Relaxed structures from a DFT study of the aqueous cleavage of the Zr-O bond of Zr(OH)3-OSi(OH)3 (a cluster model of a silicate of Zr) by F⁻; 3 further explicit waters

They can include metastable forms and fragments. Learned potentials proposed many of the starting structures.

The reactants' complex (1 F, 12 H, 10 O, 1 Si and 1 Zr atoms, charge -1, singlet), relaxed in B3LYP-D4 in a continuum of water:
25
pbc="F F F"
O -0.41 0.977 2.698
Si 0.805 0.07 2.074
O 2.131 1.003 1.826
O 1.202 -0.99 3.283
O 0.34 -0.685 0.73
Zr -0.331 -0.815 -1.194
O -0.059 -2.791 -1.477
O -0.628 -0.376 -3.146
O -2.299 -0.735 -0.619
F 2.267 1.891 -0.595
O -2.86 0.5 1.683
O 1.94 -0.414 -1.626
O -0.238 1.541 -0.955
H -1.324 0.799 2.349
H 2.227 1.392 0.911
H 2.009 -1.511 3.162
H 0.223 -3.417 -0.796
H -0.461 0.388 -3.711
H -3.01 -0.668 -1.272
H -3.361 -0.123 2.23
H -2.693 0.019 0.823
H 2.18 -0.415 -2.565
H 2.209 0.488 -1.265
H 0.716 1.834 -0.829
H -0.574 2.035 -1.719

The products' complex (1 F, 12 H, 10 O, 1 Si and 1 Zr atoms, charge -1, singlet), relaxed in B3LYP-D4 in a continuum of water:
25
pbc="F F F"
O 0.691 1.486 -2.218
Si 1.672 0.311 -1.646
O 2.889 0.13 -2.736
O 2.447 0.69 -0.265
O 0.807 -1.072 -1.461
Zr -0.646 -0.443 1.971
O 0.463 -1.907 1.003
O -1.535 1.308 1.336
O -1.014 -0.772 3.895
F -2.25 -1.338 1.071
O -1.986 -1.328 -1.683
O 1.157 0.582 2.046
O -1.843 1.458 -1.362
H -0.257 1.506 -1.898
H 2.663 0.163 -3.677
H 1.954 0.652 0.61
H 1.346 -2.081 1.363
H -1.088 2.133 1.576
H -0.373 -0.757 4.62
H -1.763 1.442 -0.371
H -1.006 -1.287 -1.738
H 1.15 1.483 2.403
H 0.729 -1.449 -0.528
H -2.157 -1.434 -0.724
H -2.048 0.522 -1.585

An intermediate (1 F, 12 H, 10 O, 1 Si and 1 Zr atoms, charge -1, singlet), relaxed in B3LYP-D4 in a continuum of water:
25
pbc="F F F"
O 1.983 -1.46 1.215
Si 1.093 -0.233 1.843
O 0.905 -0.72 3.411
O 1.92 1.191 1.831
O -0.295 -0.017 1.052
Zr -1.163 1.318 -0.26
O -2.109 -0.207 -1.326
O -2.667 1.85 0.985
O 0.304 2.701 0.352
F -1.702 2.646 -1.705
O -1.204 -2.69 -1.123
O 0.597 0.741 -1.756
O 1.31 -1.836 -1.403
H 1.843 -1.642 0.254
H 0.567 -0.063 4.036
H 1.434 1.879 1.286
H -2.348 -0.102 -2.258
H -2.733 1.588 1.913
H 0.693 3.346 -0.254
H -1.354 -2.992 -0.214
H 1.813 -2.342 -2.058
H 0.904 -0.204 -1.704
H 1.391 1.28 -1.621
H -1.595 -1.765 -1.162
H 0.411 -2.267 -1.334

The products' complex (1 F, 12 H, 10 O, 1 Si and 1 Zr atoms, charge -1, singlet), relaxed in B3LYP-D4 in a continuum of water:
25
pbc="F F F"
O 0.669 1.499 -2.232
Si 1.659 0.337 -1.651
O 2.877 0.158 -2.742
O 2.431 0.73 -0.273
O 0.804 -1.052 -1.459
Zr -0.625 -0.42 1.989
O 0.474 -1.882 1.016
O -1.494 1.323 1.32
O -1.028 -0.685 3.917
F -2.229 -1.318 1.084
O -1.991 -1.331 -1.665
O 1.195 0.584 2.062
O -1.865 1.457 -1.37
H -0.279 1.514 -1.912
H 2.648 0.178 -3.682
H 1.953 0.68 0.61
H 1.368 -2.032 1.358
H -1.027 2.145 1.533
H -0.49 -1.179 4.554
H -1.766 1.447 -0.381
H -1.012 -1.283 -1.729
H 1.217 1.465 2.466
H 0.729 -1.425 -0.526
H -2.152 -1.427 -0.703
H -2.066 0.519 -1.584

An intermediate (1 F, 12 H, 10 O, 1 Si and 1 Zr atoms, charge -1, singlet), relaxed in B3LYP-D4 in a continuum of water:
25
pbc="F F F"
O -2.746 -0.635 0.366
Si -1.641 -0.1 1.431
O -2.514 0.893 2.403
O -0.884 -1.259 2.277
O -0.433 0.727 0.644
Zr 1.749 -0.009 -0.064
O 1.636 -1.028 1.801
O 3.611 -0.47 -0.663
O 1.169 1.124 -1.721
F 2.411 1.593 0.998
O -1.615 -1.49 -1.895
O 0.787 -1.698 -0.795
O -0.891 2.619 -1.119
H -2.392 -0.973 -0.505
H -2.093 1.212 3.215
H 0.13 -1.254 2.166
H 2.045 -0.58 2.556
H 3.846 -1.251 -1.184
H 1.831 1.369 -2.384
H -1.584 -0.776 -2.55
H -0.676 -1.567 -1.547
H -0.725 1.493 0.06
H 0.738 -2.507 -0.267
H -1.65 2.415 -1.686
H -0.108 2.151 -1.539
